Relaxed structures from a DFT study of the CsCl-type RuAl(110) / 7.9 H atoms per nm² / CsCl-type RuAl(110) junction

They can include metastable forms and reference structures, such as a clean host or a free molecule. Learned potentials proposed many of the starting structures, and made any amorphous part.

The stack (Al50H5Ru50), relaxed in r2SCAN under constraints:
105
Lattice="7.3069 0 0 2.4356 8.6113 0 0 0 33" pbc="T T F"
Ru 3.653 0 6.5
Al 6.089 0.861 6.5
Ru 1.218 1.722 6.5
Al 3.653 2.583 6.5
Ru 6.089 3.445 6.5
Al 1.218 4.306 6.5
Ru 3.653 5.167 6.5
Al 6.089 6.028 6.5
Ru 8.525 6.889 6.5
Al 3.653 7.75 6.5
Ru 0 0 8.609
Al 2.436 0.861 8.609
Ru 4.871 1.722 8.609
Al 7.307 2.583 8.609
Ru 2.436 3.445 8.609
Al 4.871 4.306 8.609
Ru 7.307 5.167 8.609
Al 2.436 6.028 8.609
Ru 4.871 6.889 8.609
Al 7.307 7.75 8.609
Ru 3.648 0.001 10.705
Al 6.073 0.871 10.695
Ru 1.215 1.723 10.713
Al 3.654 2.582 10.719
Ru 6.093 3.444 10.712
Al 1.225 4.302 10.712
Ru 3.658 5.164 10.705
Al 6.101 6.02 10.699
Ru 8.526 6.889 10.703
Al 3.649 7.753 10.699
Ru 7.273 0.021 12.788
Al 2.441 0.868 12.827
Ru 4.872 1.719 12.844
Al 7.312 2.591 12.85
Ru 2.444 3.446 12.843
Al 4.878 4.298 12.823
Ru 7.323 5.163 12.825
Al 2.444 6.025 12.804
Ru 4.879 6.883 12.784
Al 7.294 7.751 12.805
Al 3.651 7.815 14.738
Ru 3.625 5.138 14.948
Al 6.021 5.974 14.863
Ru 8.518 6.885 14.903
Ru 3.697 0.001 14.959
Al 6.112 0.895 14.973
Ru 1.24 1.716 14.962
Al 3.66 2.566 14.992
Ru 6.079 3.449 14.959
Al 8.516 4.278 14.969
H 3.812 6.375 16.05
H 4.988 8.073 16.049
H 7.376 6.421 16.059
H 2.303 7.431 16.057
Al 7.34 2.619 16.993
Ru 4.9 1.731 17.128
Ru 2.446 3.453 17.124
Al 4.876 4.273 17.124
Ru 0.04 0.034 17.177
Al 2.467 0.949 17.18
Ru 7.295 5.157 17.152
Ru 4.908 6.871 17.223
Al 2.405 5.95 17.284
Al 7.334 7.845 17.259
H 7.055 2.211 18.769
Ru 3.616 0.002 19.301
Al 6.023 0.787 19.335
Ru 1.252 1.702 19.296
Al 3.673 2.583 19.261
Ru 6.081 3.473 19.281
Al 1.245 4.299 19.284
Ru 3.693 5.146 19.299
Al 6.118 6.033 19.318
Ru 8.53 6.873 19.311
Al 3.641 7.728 19.305
Al 2.441 0.853 21.431
Ru 4.874 1.721 21.416
Al 7.311 2.579 21.419
Ru 2.445 3.437 21.408
Al 4.881 4.298 21.427
Ru 7.322 5.159 21.416
Al 2.45 6.018 21.413
Ru 4.877 6.883 21.419
Al 7.307 7.747 21.417
Ru 2.442 8.605 21.419
Al 6.098 0.857 23.514
Ru 1.227 1.718 23.514
Al 3.662 2.579 23.514
Ru 6.098 3.441 23.514
Al 1.227 4.302 23.514
Ru 3.662 5.163 23.514
Al 6.098 6.024 23.514
Ru 8.534 6.885 23.514
Al 3.662 7.746 23.514
Ru 6.098 8.607 23.514
Al 2.445 0.857 25.624
Ru 4.88 1.718 25.624
Al 7.316 2.579 25.624
Ru 2.445 3.441 25.624
Al 4.88 4.302 25.624
Ru 7.316 5.163 25.624
Al 2.445 6.024 25.624
Ru 4.88 6.885 25.624
Al 7.316 7.746 25.624
Ru 2.445 8.607 25.624

The stack (Al50H5Ru50), relaxed in r2SCAN under constraints:
105
Lattice="7.3069 0 0 2.4356 8.6113 0 0 0 33" pbc="T T F"
Ru 3.653 0 6.5
Al 6.089 0.861 6.5
Ru 1.218 1.722 6.5
Al 3.653 2.583 6.5
Ru 6.089 3.445 6.5
Al 1.218 4.306 6.5
Ru 3.653 5.167 6.5
Al 6.089 6.028 6.5
Ru 8.525 6.889 6.5
Al 3.653 7.75 6.5
Ru 0 0 8.609
Al 2.436 0.861 8.609
Ru 4.871 1.722 8.609
Al 7.307 2.583 8.609
Ru 2.436 3.445 8.609
Al 4.871 4.306 8.609
Ru 7.307 5.167 8.609
Al 2.436 6.028 8.609
Ru 4.871 6.889 8.609
Al 7.307 7.75 8.609
Ru 3.656 -0.001 10.712
Al 6.1 0.855 10.698
Ru 1.22 1.721 10.708
Al 3.648 2.588 10.701
Ru 6.088 3.442 10.707
Al 8.517 4.312 10.69
Ru 3.653 5.168 10.707
Al 6.086 6.03 10.719
Ru 8.523 6.892 10.706
Al 3.662 7.746 10.712
Al 2.429 0.855 12.828
Ru 4.875 1.708 12.784
Al 7.302 2.567 12.828
Ru 2.403 3.466 12.797
Al 4.876 4.303 12.812
Ru 7.313 5.149 12.821
Al 2.42 6.045 12.814
Ru 4.872 6.89 12.85
Al 7.315 7.732 12.841
Ru 2.443 8.605 12.82
Al 3.614 2.584 14.739
Al 6.036 0.809 14.859
Ru 6.113 3.454 14.946
Ru 3.644 5.187 14.904
Al 6.189 6.037 14.914
Ru 1.227 1.744 14.968
Al 8.515 4.316 14.98
Ru 8.553 6.885 14.994
Al 3.647 7.773 14.968
Ru 6.073 8.588 14.976
H 3.759 1.245 16.069
H 7.376 1.228 16.07
H 5.039 2.873 16.072
H 3.548 3.97 16.058
H 4.789 5.625 16.065
Ru 7.32 5.158 17.135
Al 7.313 7.695 17.144
Al 2.369 0.83 17.234
Ru 4.901 1.675 17.236
Al 7.33 2.652 17.249
Ru 2.442 3.413 17.174
Al 2.421 6.015 17.169
Ru 4.875 6.894 17.156
Ru 9.723 8.574 17.168
Al 4.947 4.291 17.391
Al 6.118 0.829 19.33
Ru 1.23 1.721 19.315
Al 3.658 2.569 19.318
Al 1.228 4.31 19.292
Ru 3.648 5.168 19.324
Al 6.108 6.014 19.288
Ru 8.536 6.879 19.291
Al 3.662 7.743 19.302
Ru 6.105 8.587 19.285
Ru 6.117 3.412 19.363
Al 2.452 0.84 21.414
Ru 4.881 1.704 21.426
Al 7.329 2.558 21.444
Ru 2.445 3.431 21.422
Al 4.873 4.292 21.431
Ru 7.313 5.15 21.419
Al 2.435 6.016 21.425
Ru 4.882 6.87 21.419
Al 7.316 7.732 21.415
Ru 2.45 8.59 21.427
Al 6.099 0.843 23.521
Ru 1.228 1.705 23.521
Al 3.664 2.566 23.521
Ru 6.099 3.427 23.521
Al 1.228 4.288 23.521
Ru 3.664 5.149 23.521
Al 6.099 6.01 23.521
Ru 8.535 6.871 23.521
Al 3.664 7.732 23.521
Ru 6.099 8.594 23.521
Al 2.446 0.843 25.63
Ru 4.881 1.705 25.63
Al 7.317 2.566 25.63
Ru 2.446 3.427 25.63
Al 4.881 4.288 25.63
Ru 7.317 5.149 25.63
Al 2.446 6.01 25.63
Ru 4.881 6.871 25.63
Al 7.317 7.732 25.63
Ru 2.446 8.594 25.63

The stack (Al50H5Ru50), relaxed in r2SCAN under constraints:
105
Lattice="7.3069 0 0 2.4356 8.6113 0 0 0 33" pbc="T T F"
Ru 3.653 0 6.5
Al 6.089 0.861 6.5
Ru 1.218 1.722 6.5
Al 3.653 2.583 6.5
Ru 6.089 3.445 6.5
Al 1.218 4.306 6.5
Ru 3.653 5.167 6.5
Al 6.089 6.028 6.5
Ru 8.525 6.889 6.5
Al 3.653 7.75 6.5
Ru 0 0 8.609
Al 2.436 0.861 8.609
Ru 4.871 1.722 8.609
Al 7.307 2.583 8.609
Ru 2.436 3.445 8.609
Al 4.871 4.306 8.609
Ru 7.307 5.167 8.609
Al 2.436 6.028 8.609
Ru 4.871 6.889 8.609
Al 7.307 7.75 8.609
Ru 3.651 0 10.711
Al 6.084 0.862 10.71
Ru 1.219 1.719 10.704
Al 3.654 2.582 10.713
Ru 6.088 3.443 10.706
Al 8.523 4.305 10.703
Ru 3.655 5.167 10.704
Al 6.097 6.021 10.706
Ru 8.523 6.89 10.706
Al 3.647 7.753 10.701
Ru 7.307 0.004 12.819
Al 2.432 0.877 12.836
Ru 4.875 1.73 12.833
Al 7.325 2.573 12.807
Ru 2.432 3.46 12.817
Al 4.871 4.315 12.813
Ru 7.321 5.161 12.828
Al 2.443 6.039 12.811
Ru 4.877 6.898 12.792
Al 7.314 7.762 12.826
Al 6.126 6.113 14.85
Al 3.559 2.559 14.903
Ru 6.099 3.425 14.894
Ru 3.626 5.144 14.93
Ru 8.536 6.86 14.938
Al 3.733 7.797 14.872
Ru 3.662 0.022 14.959
Al 6.09 0.841 14.95
Ru 1.187 1.723 14.979
Al 1.228 4.289 14.976
H 4.959 2.976 16.06
H 6.197 4.625 16.06
H 4.699 5.699 16.072
H 2.384 7.368 16.052
Al 7.314 7.77 17.003
Al 2.431 0.884 17.1
Ru 4.869 1.706 17.147
Ru 2.426 3.433 17.121
Ru 7.311 0.019 17.151
Al 7.325 2.58 17.152
Ru 7.31 5.186 17.162
Al 2.432 5.943 17.219
Ru 4.876 6.933 17.172
Al 4.796 4.309 17.382
H 7.03 7.387 18.784
Ru 3.613 0.034 19.27
Al 6.09 0.851 19.287
Ru 1.217 1.699 19.268
Al 3.633 2.592 19.275
Ru 6.091 3.407 19.309
Al 8.502 4.267 19.279
Ru 3.597 5.173 19.348
Al 6.017 5.942 19.334
Ru 8.535 6.859 19.285
Al 3.638 7.751 19.288
Al 2.417 0.859 21.414
Ru 4.86 1.718 21.405
Al 7.309 2.569 21.412
Ru 2.425 3.439 21.41
Al 4.864 4.295 21.42
Ru 7.295 5.157 21.413
Al 2.41 6.029 21.44
Ru 4.856 6.887 21.414
Al 7.288 7.747 21.415
Ru 9.726 8.606 21.41
Al 6.077 0.857 23.511
Ru 1.205 1.718 23.511
Al 3.641 2.579 23.511
Ru 6.077 3.44 23.511
Al 8.512 4.301 23.511
Ru 3.641 5.162 23.511
Al 6.077 6.024 23.511
Ru 8.512 6.885 23.511
Al 3.641 7.746 23.511
Ru 6.077 8.607 23.511
Al 2.423 0.857 25.62
Ru 4.859 1.718 25.62
Al 7.295 2.579 25.62
Ru 2.423 3.44 25.62
Al 4.859 4.301 25.62
Ru 7.295 5.162 25.62
Al 2.423 6.024 25.62
Ru 4.859 6.885 25.62
Al 7.295 7.746 25.62
Ru 9.73 8.607 25.62

The stack (Al50H5Ru50), relaxed in r2SCAN under constraints:
105
Lattice="7.3069 0 0 2.4356 8.6113 0 0 0 33" pbc="T T F"
Ru 3.653 0 6.5
Al 6.089 0.861 6.5
Ru 1.218 1.722 6.5
Al 3.653 2.583 6.5
Ru 6.089 3.445 6.5
Al 1.218 4.306 6.5
Ru 3.653 5.167 6.5
Al 6.089 6.028 6.5
Ru 8.525 6.889 6.5
Al 3.653 7.75 6.5
Ru 0 0 8.609
Al 2.436 0.861 8.609
Ru 4.871 1.722 8.609
Al 7.307 2.583 8.609
Ru 2.436 3.445 8.609
Al 4.871 4.306 8.609
Ru 7.307 5.167 8.609
Al 2.436 6.028 8.609
Ru 4.871 6.889 8.609
Al 7.307 7.75 8.609
Ru 3.656 0 10.711
Al 6.099 0.858 10.709
Ru 1.222 1.719 10.706
Al 3.663 2.58 10.686
Ru 6.092 3.447 10.705
Al 8.517 4.312 10.704
Ru 3.65 5.17 10.706
Al 6.083 6.034 10.709
Ru 8.522 6.892 10.711
Al 3.654 7.751 10.715
Al 2.429 0.836 12.836
Ru 4.872 1.723 12.801
Al 7.311 2.566 12.808
Ru 2.45 3.42 12.774
Al 4.862 4.312 12.811
Ru 7.289 5.171 12.819
Al 2.424 6.022 12.824
Ru 4.859 6.884 12.838
Al 7.288 7.747 12.845
Ru 9.734 8.595 12.839
Al 1.295 4.263 14.775
Al 6.002 0.829 14.888
Al 3.605 2.501 14.855
Ru 6.099 3.468 14.904
Ru 3.677 5.203 14.946
Ru 1.212 1.733 14.958
Al 6.077 6.063 14.963
Ru 8.532 6.9 14.973
Al 3.654 7.755 14.982
Ru 6.067 8.605 14.994
H 7.355 1.265 16.072
H 5.044 2.94 16.087
H 7.239 3.929 16.063
H 3.476 3.977 16.051
H 8.446 5.629 16.058
Ru 4.875 6.913 17.134
Al 7.286 7.775 17.142
Al 2.426 0.861 17.151
Ru 4.844 1.709 17.179
Ru 2.386 3.428 17.182
Ru 7.283 5.184 17.201
Al 2.51 6.063 17.237
Ru 9.716 8.6 17.161
Al 4.867 4.399 17.308
Al 7.291 2.579 17.366
Ru 3.646 0.025 19.286
Al 6.084 0.874 19.306
Ru 1.234 1.722 19.326
Al 3.646 2.603 19.295
Ru 6.069 3.473 19.342
Al 8.514 4.324 19.319
Ru 3.631 5.188 19.342
Al 6.067 6.068 19.313
Ru 8.509 6.908 19.282
Al 3.652 7.764 19.286
Ru 7.293 0.009 21.418
Al 2.431 0.863 21.428
Ru 4.858 1.733 21.42
Al 7.296 2.589 21.427
Ru 2.42 3.453 21.422
Al 4.851 4.317 21.44
Ru 7.288 5.178 21.423
Al 2.404 6.045 21.425
Ru 4.851 6.901 21.423
Al 7.29 7.761 21.41
Ru 3.638 0.011 23.52
Al 6.073 0.872 23.52
Ru 1.202 1.733 23.52
Al 3.638 2.594 23.52
Ru 6.073 3.456 23.52
Al 8.509 4.317 23.52
Ru 3.638 5.178 23.52
Al 6.073 6.039 23.52
Ru 8.509 6.9 23.52
Al 3.638 7.761 23.52
Ru 7.291 0.011 25.63
Al 2.42 0.872 25.63
Ru 4.855 1.733 25.63
Al 7.291 2.594 25.63
Ru 2.42 3.456 25.63
Al 4.855 4.317 25.63
Ru 7.291 5.178 25.63
Al 2.42 6.039 25.63
Ru 4.855 6.9 25.63
Al 7.291 7.761 25.63

One of the parted halves (Al30H4Ru30), relaxed in r2SCAN with the first 20 atoms held:
64
Lattice="7.3069 0 0 2.4356 8.6113 0 0 0 33" pbc="T T F"
Ru 3.653 0 6.5
Al 6.089 0.861 6.5
Ru 1.218 1.722 6.5
Al 3.653 2.583 6.5
Ru 6.089 3.445 6.5
Al 1.218 4.306 6.5
Ru 3.653 5.167 6.5
Al 6.089 6.028 6.5
Ru 8.525 6.889 6.5
Al 3.653 7.75 6.5
Ru 0 0 8.609
Al 2.436 0.861 8.609
Ru 4.871 1.722 8.609
Al 7.307 2.583 8.609
Ru 2.436 3.445 8.609
Al 4.871 4.306 8.609
Ru 7.307 5.167 8.609
Al 2.436 6.028 8.609
Ru 4.871 6.889 8.609
Al 7.307 7.75 8.609
Al 6.087 0.86 10.706
Ru 1.217 1.719 10.708
Al 3.652 2.582 10.706
Ru 6.088 3.442 10.708
Al 1.217 4.303 10.709
Ru 3.652 5.165 10.708
Al 6.088 6.025 10.705
Ru 8.523 6.888 10.707
Al 3.652 7.747 10.707
Ru 6.087 8.609 10.707
Al 2.433 0.855 12.821
Ru 4.868 1.717 12.822
Al 7.305 2.58 12.818
Ru 2.434 3.436 12.819
Al 4.87 4.299 12.82
Ru 7.301 5.165 12.818
Al 2.431 6.024 12.816
Ru 4.87 6.884 12.818
Al 7.302 7.748 12.819
Ru 9.739 8.609 12.818
Al 6.09 0.857 14.931
Ru 1.222 1.717 14.914
Al 3.661 2.583 14.939
Ru 6.096 3.44 14.908
Al 1.217 4.302 14.92
Ru 3.648 5.164 14.899
Al 6.079 6.025 14.941
Ru 8.512 6.886 14.906
Al 3.646 7.746 14.92
Ru 6.083 8.608 14.918
Al 2.447 0.87 16.971
Al 7.346 2.588 16.993
Al 4.875 4.308 16.961
Al 2.405 6.019 16.979
Al 7.294 7.757 16.974
Ru 4.911 1.716 17.097
Ru 2.443 3.454 17.052
Ru 7.304 5.158 17.052
Ru 4.82 6.901 17.093
Ru 2.436 8.6 17.102
H 3.428 2.229 18.008
H 6.281 6.374 17.994
H 6.299 1.074 18.108
H 3.903 8.142 18.091

One of the parted halves (Al20HRu20), relaxed in r2SCAN with the first 20 atoms held:
41
Lattice="7.3069 0 0 2.4356 8.6113 0 0 0 33" pbc="T T F"
Al 6.081 0.854 23.511
Ru 1.21 1.715 23.511
Al 3.646 2.576 23.511
Ru 6.081 3.437 23.511
Al 8.517 4.298 23.511
Ru 3.646 5.159 23.511
Al 6.081 6.02 23.511
Ru 8.517 6.882 23.511
Al 3.646 7.743 23.511
Ru 6.081 8.604 23.511
Al 2.428 0.854 25.62
Ru 4.864 1.715 25.62
Al 7.299 2.576 25.62
Ru 2.428 3.437 25.62
Al 4.864 4.298 25.62
Ru 7.299 5.159 25.62
Al 2.428 6.02 25.62
Ru 4.864 6.882 25.62
Al 7.299 7.743 25.62
Ru 9.735 8.604 25.62
H 7.098 2.295 18.36
Ru 3.616 0.011 19.319
Ru 1.221 1.696 19.263
Ru 6.072 3.455 19.261
Ru 3.673 5.144 19.32
Al 6.086 6.047 19.349
Ru 8.515 6.876 19.309
Al 3.637 7.718 19.35
Al 6.056 0.836 19.358
Al 3.646 2.578 19.357
Al 1.229 4.301 19.353
Al 2.423 0.854 21.422
Ru 4.865 1.715 21.429
Al 7.3 2.578 21.39
Ru 2.429 3.438 21.431
Al 4.869 4.296 21.421
Ru 7.302 5.162 21.424
Al 2.43 6.02 21.411
Ru 4.863 6.882 21.437
Al 7.296 7.744 21.411
Ru 9.732 8.603 21.424

One of the parted halves (Al25H3Ru25), relaxed in r2SCAN with the first 20 atoms held:
53
Lattice="7.3069 0 0 2.4356 8.6113 0 0 0 33" pbc="T T F"
Ru 3.653 0 6.5
Al 6.089 0.861 6.5
Ru 1.218 1.722 6.5
Al 3.653 2.583 6.5
Ru 6.089 3.445 6.5
Al 1.218 4.306 6.5
Ru 3.653 5.167 6.5
Al 6.089 6.028 6.5
Ru 8.525 6.889 6.5
Al 3.653 7.75 6.5
Ru 0 0 8.609
Al 2.436 0.861 8.609
Ru 4.871 1.722 8.609
Al 7.307 2.583 8.609
Ru 2.436 3.445 8.609
Al 4.871 4.306 8.609
Ru 7.307 5.167 8.609
Al 2.436 6.028 8.609
Ru 4.871 6.889 8.609
Al 7.307 7.75 8.609
Ru 3.65 0.002 10.715
Al 6.088 0.86 10.695
Ru 1.219 1.717 10.714
Al 3.651 2.583 10.699
Ru 6.086 3.445 10.712
Al 1.22 4.302 10.697
Ru 3.654 5.165 10.718
Al 6.086 6.03 10.697
Ru 8.526 6.886 10.713
Al 3.654 7.748 10.7
Al 2.433 0.857 12.846
Ru 4.87 1.716 12.786
Al 7.304 2.575 12.812
Ru 2.435 3.437 12.792
Al 4.866 4.303 12.838
Ru 7.3 5.161 12.778
Al 2.429 6.019 12.836
Ru 4.865 6.886 12.796
Al 7.303 7.745 12.812
Ru 9.74 8.607 12.788
Al 3.645 2.549 14.845
Al 3.646 7.756 14.836
Al 6.087 0.85 14.869
Al 8.51 4.316 14.853
Al 6.086 6.004 14.86
Ru 1.185 1.748 14.965
Ru 6.095 3.423 14.953
Ru 3.642 5.155 15.004
Ru 8.511 6.895 14.957
Ru 6.113 8.571 14.962
H 2.199 0.532 15.847
H 4.663 3.961 15.899
H 2.648 6.375 15.91

One of the parted halves (Al25H2Ru25), relaxed in r2SCAN with the first 20 atoms held:
52
Lattice="7.3069 0 0 2.4356 8.6113 0 0 0 33" pbc="T T F"
Al 6.081 0.854 23.511
Ru 1.21 1.715 23.511
Al 3.646 2.576 23.511
Ru 6.081 3.437 23.511
Al 8.517 4.298 23.511
Ru 3.646 5.159 23.511
Al 6.081 6.02 23.511
Ru 8.517 6.882 23.511
Al 3.646 7.743 23.511
Ru 6.081 8.604 23.511
Al 2.428 0.854 25.62
Ru 4.864 1.715 25.62
Al 7.299 2.576 25.62
Ru 2.428 3.437 25.62
Al 4.864 4.298 25.62
Ru 7.299 5.159 25.62
Al 2.428 6.02 25.62
Ru 4.864 6.882 25.62
Al 7.299 7.743 25.62
Ru 9.735 8.604 25.62
H 6.318 6.347 16.198
H 3.909 8.105 16.212
Ru 4.876 6.897 17.12
Ru 0.027 0.012 17.156
Ru 4.909 1.72 17.209
Ru 2.413 3.475 17.211
Ru 7.291 5.175 17.156
Al 2.476 0.91 17.255
Al 7.316 2.594 17.258
Al 4.851 4.288 17.256
Al 2.422 6.038 17.257
Al 7.333 7.772 17.262
Ru 3.653 0.002 19.325
Al 6.098 0.862 19.301
Ru 1.223 1.725 19.335
Al 3.655 2.585 19.289
Ru 6.087 3.443 19.34
Al 8.516 4.313 19.301
Ru 3.649 5.165 19.332
Al 6.086 6.029 19.281
Ru 8.522 6.891 19.333
Al 3.654 7.751 19.281
Al 2.432 0.855 21.422
Ru 4.865 1.718 21.407
Al 7.302 2.578 21.424
Ru 2.43 3.439 21.408
Al 4.865 4.302 21.424
Ru 7.299 5.164 21.406
Al 2.431 6.023 21.422
Ru 4.866 6.885 21.401
Al 7.301 7.747 21.421
Ru 2.433 8.605 21.405

One of the parted halves (Al25HRu25), relaxed in r2SCAN with the first 20 atoms held:
51
Lattice="7.3069 0 0 2.4356 8.6113 0 0 0 33" pbc="T T F"
Ru 3.653 0 6.5
Al 6.089 0.861 6.5
Ru 1.218 1.722 6.5
Al 3.653 2.583 6.5
Ru 6.089 3.445 6.5
Al 1.218 4.306 6.5
Ru 3.653 5.167 6.5
Al 6.089 6.028 6.5
Ru 8.525 6.889 6.5
Al 3.653 7.75 6.5
Ru 0 0 8.609
Al 2.436 0.861 8.609
Ru 4.871 1.722 8.609
Al 7.307 2.583 8.609
Ru 2.436 3.445 8.609
Al 4.871 4.306 8.609
Ru 7.307 5.167 8.609
Al 2.436 6.028 8.609
Ru 4.871 6.889 8.609
Al 7.307 7.75 8.609
Al 6.084 0.862 10.696
Ru 1.217 1.719 10.712
Al 3.654 2.579 10.699
Ru 6.084 3.446 10.716
Al 8.522 4.304 10.696
Ru 3.655 5.161 10.716
Al 6.086 6.028 10.699
Ru 8.523 6.888 10.713
Al 3.655 7.745 10.696
Ru 6.087 8.609 10.714
Al 2.435 0.859 12.83
Ru 4.867 1.719 12.792
Al 7.298 2.586 12.817
Ru 2.432 3.441 12.784
Ru 7.305 5.167 12.787
Al 2.442 6.025 12.816
Ru 4.873 6.888 12.794
Al 7.307 7.751 12.83
Ru 2.436 8.61 12.777
Al 4.87 4.303 12.852
Ru 3.654 0.006 14.925
Al 6.083 0.834 14.869
Ru 1.188 1.738 14.902
Al 3.632 2.58 14.868
Al 1.218 4.305 14.861
Al 6.118 6.049 14.863
Ru 8.557 6.87 14.906
Al 3.663 7.776 14.868
Ru 6.097 3.425 14.968
Ru 3.646 5.187 14.965
H 5.097 4.619 15.858

One of the parted halves (Al25H4Ru25), relaxed in r2SCAN with the first 20 atoms held:
54
Lattice="7.3069 0 0 2.4356 8.6113 0 0 0 33" pbc="T T F"
Al 6.081 0.854 23.511
Ru 1.21 1.715 23.511
Al 3.646 2.576 23.511
Ru 6.081 3.437 23.511
Al 8.517 4.298 23.511
Ru 3.646 5.159 23.511
Al 6.081 6.02 23.511
Ru 8.517 6.882 23.511
Al 3.646 7.743 23.511
Ru 6.081 8.604 23.511
Al 2.428 0.854 25.62
Ru 4.864 1.715 25.62
Al 7.299 2.576 25.62
Ru 2.428 3.437 25.62
Al 4.864 4.298 25.62
Ru 7.299 5.159 25.62
Al 2.428 6.02 25.62
Ru 4.864 6.882 25.62
Al 7.299 7.743 25.62
Ru 9.735 8.604 25.62
H 6.317 1.095 16.127
H 3.897 8.146 16.14
H 3.426 2.231 16.225
H 6.28 6.374 16.238
Ru 4.909 1.715 17.134
Ru 4.818 6.901 17.136
Ru 2.434 8.602 17.127
Al 7.344 2.59 17.241
Ru 2.442 3.455 17.177
Ru 7.301 5.159 17.177
Al 2.445 0.87 17.263
Al 4.873 4.307 17.274
Al 2.402 6.02 17.254
Al 7.292 7.757 17.26
Al 6.087 0.856 19.296
Ru 1.219 1.717 19.324
Al 3.658 2.582 19.286
Ru 6.093 3.438 19.332
Al 8.521 4.302 19.304
Ru 3.645 5.163 19.34
Al 6.076 6.025 19.283
Ru 8.509 6.884 19.332
Al 3.643 7.746 19.305
Ru 6.08 8.608 19.322
Al 2.427 0.852 21.419
Ru 4.862 1.714 21.405
Al 7.3 2.575 21.422
Ru 2.429 3.434 21.408
Al 4.865 4.296 21.42
Ru 7.297 5.161 21.408
Al 2.426 6.021 21.423
Ru 4.865 6.88 21.408
Al 7.298 7.744 21.42
Ru 9.734 8.604 21.408

One of the parted halves (Al30H4Ru30), relaxed in r2SCAN with the first 20 atoms held:
64
Lattice="7.3069 0 0 2.4356 8.6113 0 0 0 33" pbc="T T F"
Ru 3.653 0 6.5
Al 6.089 0.861 6.5
Ru 1.218 1.722 6.5
Al 3.653 2.583 6.5
Ru 6.089 3.445 6.5
Al 1.218 4.306 6.5
Ru 3.653 5.167 6.5
Al 6.089 6.028 6.5
Ru 8.525 6.889 6.5
Al 3.653 7.75 6.5
Ru 0 0 8.609
Al 2.436 0.861 8.609
Ru 4.871 1.722 8.609
Al 7.307 2.583 8.609
Ru 2.436 3.445 8.609
Al 4.871 4.306 8.609
Ru 7.307 5.167 8.609
Al 2.436 6.028 8.609
Ru 4.871 6.889 8.609
Al 7.307 7.75 8.609
Al 6.089 0.861 10.708
Ru 1.217 1.722 10.708
Al 3.652 2.582 10.705
Ru 6.088 3.444 10.707
Al 1.217 4.305 10.706
Ru 3.652 5.167 10.707
Al 6.088 6.028 10.706
Ru 8.524 6.888 10.707
Al 3.654 7.75 10.706
Ru 6.089 8.61 10.708
Al 2.436 0.859 12.82
Ru 4.868 1.724 12.818
Al 7.303 2.583 12.816
Ru 2.435 3.444 12.819
Al 4.868 4.306 12.82
Ru 7.304 5.167 12.818
Al 2.434 6.026 12.821
Ru 4.869 6.887 12.822
Al 7.307 7.749 12.818
Ru 2.436 8.606 12.819
Al 6.091 0.862 14.92
Ru 1.214 1.724 14.9
Al 3.646 2.585 14.94
Ru 6.078 3.446 14.908
Al 8.519 4.306 14.921
Ru 3.65 5.169 14.918
Al 6.092 6.027 14.931
Ru 8.531 6.888 14.915
Al 3.662 7.755 14.938
Ru 6.098 8.61 14.907
Al 2.44 0.866 16.96
Al 7.277 2.576 16.982
Al 4.859 4.317 16.975
Al 2.448 6.038 16.972
Al 7.346 7.758 16.997
Ru 0.01 0.011 17.053
Ru 4.869 1.716 17.052
Ru 2.385 3.46 17.094
Ru 7.309 5.158 17.104
Ru 4.91 6.886 17.094
H 3.849 2.933 17.993
H 3.425 7.394 18.009
H 1.47 4.707 18.092
H 6.308 6.255 18.099

One of the parted halves (Al20HRu20), relaxed in r2SCAN with the first 20 atoms held:
41
Lattice="7.3069 0 0 2.4356 8.6113 0 0 0 33" pbc="T T F"
Al 6.081 0.854 23.511
Ru 1.21 1.715 23.511
Al 3.646 2.576 23.511
Ru 6.081 3.437 23.511
Al 8.517 4.298 23.511
Ru 3.646 5.159 23.511
Al 6.081 6.02 23.511
Ru 8.517 6.882 23.511
Al 3.646 7.743 23.511
Ru 6.081 8.604 23.511
Al 2.428 0.854 25.62
Ru 4.864 1.715 25.62
Al 7.299 2.576 25.62
Ru 2.428 3.437 25.62
Al 4.864 4.298 25.62
Ru 7.299 5.159 25.62
Al 2.428 6.02 25.62
Ru 4.864 6.882 25.62
Al 7.299 7.743 25.62
Ru 9.735 8.604 25.62
H 2.631 1.14 18.361
Ru 1.201 1.741 19.262
Ru 6.113 3.422 19.319
Ru 3.65 5.169 19.309
Al 6.078 5.998 19.349
Ru 8.492 6.901 19.321
Ru 6.096 8.59 19.26
Al 6.084 0.857 19.358
Al 3.673 2.597 19.357
Al 8.528 4.328 19.35
Al 3.629 7.745 19.35
Al 2.429 0.855 21.388
Ru 4.865 1.718 21.43
Al 7.306 2.579 21.422
Ru 2.433 3.441 21.424
Al 4.868 4.3 21.411
Ru 7.301 5.161 21.437
Al 2.428 6.024 21.41
Ru 4.862 6.882 21.424
Al 7.296 7.747 21.422
Ru 9.736 8.606 21.431
